Relaxed structures: I41/amd Mo2N(001) on P42/mnm MgTa2O6(100)

5 cells of Mo2N(001) on 2 of MgTa2O6(100), with [2-10] along [001]; the film is strained by −1.1% and −3.6% in the plane and +5.2% along its normal. The learned potential PET-MAD placed the film on the substrate, for up to three pairs of terminations. DFT then relaxed up to 6 Å on each side of the interface, with the rest of the substrate held and the rest of the film rigid, and the same atoms of each slab alone.

The interface (16 Mg, 60 Mo, 30 N, 96 O and 32 Ta atoms), relaxed in r2SCAN+rVV10:
234
Lattice="0 9.1756 0 -9.4115 0 0 0 0 44.8" pbc="T T F"
O -6.583 2.908 6.89
O -1.877 2.908 6.89
O -6.588 6.266 6.886
O -1.882 6.266 6.886
O -6.279 0 7.023
O -1.573 0 7.023
Mg -7.057 4.588 7.865
Mg -2.352 4.588 7.865
Ta -6.952 1.528 7.994
Ta -2.246 1.528 7.994
Ta -6.952 7.645 7.992
Ta -2.247 7.645 7.992
O -8.205 9.173 8.61
O -3.499 9.173 8.61
O -8.175 2.949 8.849
O -3.469 2.949 8.849
O -8.171 6.227 8.853
O -3.465 6.227 8.853
O -5.72 1.589 9.403
O -1.014 1.589 9.403
O -5.669 4.588 9.436
O -0.963 4.588 9.436
O -5.719 7.586 9.401
O -1.013 7.586 9.401
Mg -9.374 -0.001 10.28
Mg -4.668 -0.001 10.28
Ta -9.398 3.071 10.312
Ta -4.692 3.071 10.312
Ta -9.397 6.106 10.313
Ta -4.691 6.106 10.313
O -8.469 1.605 11.245
O -3.764 1.605 11.245
O -8.511 4.588 11.201
O -3.806 4.588 11.201
O -8.471 7.571 11.246
O -3.765 7.571 11.246
O -6.128 2.977 11.72
O -1.422 2.977 11.72
O -6.129 6.199 11.719
O -1.423 6.199 11.719
O -6.168 0 11.768
O -1.462 0 11.768
Ta -7.059 1.539 12.665
Ta -2.353 1.539 12.665
Mg -7.059 4.588 12.665
Mg -2.353 4.588 12.665
Ta -7.059 7.637 12.665
Ta -2.353 7.637 12.665
O -7.955 0 13.562
O -3.25 0 13.562
O -8.009 2.984 13.615
O -3.303 2.984 13.615
O -8.009 6.192 13.615
O -3.303 6.192 13.615
O -5.656 1.604 14.067
O -0.95 1.604 14.067
O -5.603 4.588 14.121
O -0.897 4.588 14.121
O -5.656 7.571 14.067
O -0.95 7.571 14.067
Mg -4.706 0 15.018
Mg 0 0 15.018
Ta -4.706 3.049 15.018
Ta 0 3.049 15.018
Ta -4.706 6.127 15.018
Ta 0 6.127 15.018
O -8.515 4.588 15.914
O -3.809 4.588 15.914
O -8.461 1.604 15.968
O -3.756 1.604 15.968
O -8.461 7.571 15.968
O -3.756 7.571 15.968
O -6.108 2.984 16.42
O -1.403 2.984 16.42
O -6.108 6.192 16.42
O -1.403 6.192 16.42
O -6.162 0 16.474
O -1.456 0 16.474
Ta -7.059 1.539 17.37
Ta -2.353 1.539 17.37
Mg -7.059 4.588 17.37
Mg -2.353 4.588 17.37
Ta -7.059 7.637 17.37
Ta -2.353 7.637 17.37
O -7.955 0 18.267
O -3.25 0 18.267
O -8.009 2.984 18.321
O -3.303 2.984 18.321
O -8.009 6.192 18.321
O -3.303 6.192 18.321
O -5.656 1.604 18.773
O -0.95 1.604 18.773
O -5.603 4.588 18.826
O -0.897 4.588 18.826
O -5.656 7.571 18.773
O -0.95 7.571 18.773
Mg -4.706 0 19.723
Mg 0 0 19.723
Ta -4.706 3.049 19.723
Ta 0 3.049 19.723
Ta -4.706 6.127 19.723
Ta 0 6.127 19.723
O -8.426 1.608 20.635
O -8.512 4.576 20.626
O -3.801 4.577 20.597
O -3.761 7.584 20.624
O -3.746 1.616 20.688
O -8.429 7.54 20.682
O -1.427 6.152 21.092
O -6.107 0.006 21.241
O -1.413 0.006 21.2
O -1.349 2.949 21.18
O -6.112 3.01 21.156
O -6.07 6.196 21.177
Ta -2.285 1.431 22.015
Ta -7.129 1.583 22.116
Mg -7.05 4.601 22.08
Mg -2.308 4.555 22.066
Ta -6.983 7.684 22.055
Ta -2.51 7.469 22.173
O -8.04 9.166 22.88
O -3.294 9.156 22.95
O -3.305 3.047 22.969
O -3.401 6.115 22.978
O -8.024 6.151 22.998
O -8.095 2.909 23.097
O -0.996 7.35 23.39
O -5.708 1.758 23.485
O -1.124 1.493 23.651
O -5.873 7.703 23.683
O -1.054 4.372 23.778
O -5.866 4.804 23.773
Ta -4.674 3.362 24.163
Mg -0.095 8.883 24.246
Mg -4.711 0.213 24.336
Ta -9.346 5.829 24.267
Ta -9.374 2.695 24.698
Ta -5.098 6.41 25.018
O -8.54 1.053 25.303
O -8.472 4.389 25.369
O -4.001 4.828 25.435
O -3.938 7.882 25.427
O -4.416 2.172 25.566
O -9.403 7.155 25.579
N -0.766 2.679 26.542
N -6.1 4.301 27.207
N -2.235 6.157 27.261
Mo -8.863 0.957 27.359
Mo -6.757 6.31 27.366
N -7.943 8.153 27.44
N -4.132 0.649 27.508
Mo -5.068 2.501 27.509
Mo -8.062 3.598 27.474
Mo -4.129 5.217 27.532
Mo -3.334 7.936 27.469
Mo -2.274 1.649 27.579
Mo -1.367 4.323 27.558
Mo -0.349 7.161 27.58
Mo -6.052 8.958 27.619
Mo -7.003 1.655 29.223
Mo -8.876 5.3 29.22
Mo -1.35 9.015 29.187
Mo -3.199 3.395 29.28
Mo -6.075 4.406 29.325
Mo -5.118 7.15 29.276
Mo -2.325 6.263 29.408
N -8.886 0.73 29.532
Mo -0.384 2.558 29.498
Mo -7.919 8.069 29.511
Mo -4.203 0.706 29.587
N -5.144 2.592 29.622
N -1.361 4.418 29.591
N -7.013 6.21 29.58
N -3.213 8.077 29.613
N -7.016 1.664 31.395
N -3.243 3.495 31.425
N -8.898 5.321 31.408
N -5.124 7.149 31.418
N -1.352 8.989 31.381
Mo -2.309 1.643 31.585
Mo -7.982 3.478 31.595
Mo -4.181 5.324 31.596
Mo -0.398 7.166 31.593
Mo -6.062 8.999 31.582
Mo -8.887 0.727 31.682
Mo -5.129 2.571 31.71
Mo -1.367 4.409 31.728
Mo -7.02 6.249 31.706
Mo -3.247 8.097 31.715
Mo -4.189 0.738 33.462
Mo -7.015 1.654 33.536
Mo -0.424 2.573 33.462
Mo -3.251 3.489 33.536
Mo -6.071 4.408 33.462
Mo -8.898 5.324 33.536
Mo -2.306 6.243 33.462
Mo -5.133 7.159 33.536
Mo -7.953 8.078 33.462
Mo -1.368 8.994 33.536
N -2.306 1.653 33.729
N -7.952 3.489 33.729
N -4.188 5.324 33.729
N -0.423 7.159 33.729
N -6.07 8.994 33.729
N -4.19 0.729 35.583
N -0.426 2.564 35.583
N -6.073 4.399 35.583
N -2.308 6.234 35.583
N -7.955 8.069 35.583
Mo -8.893 0.738 35.726
Mo -5.129 2.573 35.726
Mo -1.364 4.408 35.726
Mo -7.011 6.244 35.726
Mo -3.247 8.079 35.726
Mo -2.304 1.646 35.858
Mo -7.951 3.481 35.858
Mo -4.186 5.316 35.858
Mo -0.422 7.151 35.858
Mo -6.069 8.987 35.858
Mo -4.212 0.768 37.605
Mo -6.991 1.607 37.609
Mo -0.448 2.603 37.605
Mo -3.226 3.442 37.609
Mo -6.094 4.438 37.605
Mo -8.873 5.277 37.609
Mo -2.33 6.273 37.605
Mo -5.108 7.112 37.609
Mo -7.977 8.108 37.605
Mo -1.344 8.947 37.609
N -8.917 0.774 37.944
N -5.152 2.609 37.944
N -1.388 4.444 37.944
N -7.035 6.279 37.944
N -3.27 8.114 37.944

The strained slab of I41/amd Mo2N(001) alone (60 Mo and 30 N atoms), relaxed in r2SCAN+rVV10:
90
Lattice="0 9.1756 0 -9.4115 0 0 0 0 24" pbc="T T F"
N -4.217 0.707 6.608
N -0.452 2.542 6.608
N -6.099 4.378 6.608
N -2.335 6.213 6.608
N -7.981 8.048 6.608
Mo -8.932 0.702 6.938
Mo -5.167 2.537 6.938
Mo -1.403 4.373 6.938
Mo -7.049 6.208 6.938
Mo -3.285 8.043 6.938
Mo -2.333 1.62 6.994
Mo -7.98 3.455 6.994
Mo -4.215 5.29 6.995
Mo -0.451 7.125 6.994
Mo -6.098 8.96 6.995
Mo -7.041 1.622 8.667
Mo -3.277 3.457 8.667
Mo -8.924 5.292 8.667
Mo -5.159 7.127 8.667
Mo -1.394 8.962 8.667
Mo -4.217 0.706 8.82
Mo -0.453 2.541 8.82
Mo -6.1 4.376 8.82
Mo -2.335 6.211 8.82
Mo -7.982 8.046 8.82
N -8.924 0.706 8.99
N -5.159 2.541 8.99
N -1.395 4.376 8.99
N -7.042 6.211 8.99
N -3.277 8.046 8.99
N -7.042 1.623 10.824
N -3.278 3.459 10.824
N -8.925 5.294 10.824
N -5.16 7.129 10.824
N -1.395 8.964 10.824
Mo -2.337 1.623 11.01
Mo -7.984 3.458 11.01
Mo -4.219 5.293 11.01
Mo -0.455 7.128 11.01
Mo -6.102 8.963 11.01
Mo -8.927 0.709 11.145
Mo -5.162 2.544 11.145
Mo -1.398 4.379 11.145
Mo -7.045 6.214 11.145
Mo -3.28 8.05 11.145
Mo -4.219 0.707 12.882
Mo -0.455 2.542 12.882
Mo -6.101 4.378 12.882
Mo -2.337 6.213 12.882
Mo -7.984 8.048 12.882
Mo -7.046 1.623 12.956
Mo -3.281 3.459 12.956
Mo -8.928 5.294 12.956
Mo -5.163 7.129 12.956
Mo -1.399 8.964 12.956
N -2.336 1.623 13.149
N -7.983 3.458 13.149
N -4.218 5.293 13.149
N -0.454 7.128 13.149
N -6.101 8.963 13.149
N -4.221 0.699 15.003
N -0.456 2.534 15.003
N -6.103 4.369 15.003
N -2.338 6.204 15.003
N -7.985 8.039 15.003
Mo -8.924 0.708 15.147
Mo -5.159 2.543 15.147
Mo -1.395 4.378 15.147
Mo -7.042 6.213 15.147
Mo -3.277 8.048 15.147
Mo -2.335 1.616 15.278
Mo -7.982 3.451 15.278
Mo -4.217 5.286 15.278
Mo -0.452 7.121 15.278
Mo -6.099 8.956 15.278
Mo -4.243 0.738 17.025
Mo -7.021 1.577 17.029
Mo -0.478 2.573 17.025
Mo -3.256 3.412 17.029
Mo -6.125 4.408 17.025
Mo -8.903 5.247 17.029
Mo -2.36 6.243 17.025
Mo -5.139 7.082 17.029
Mo -8.007 8.078 17.025
Mo -1.374 8.917 17.029
N -8.947 0.743 17.365
N -5.183 2.578 17.365
N -1.418 4.413 17.365
N -7.065 6.249 17.365
N -3.301 8.084 17.365
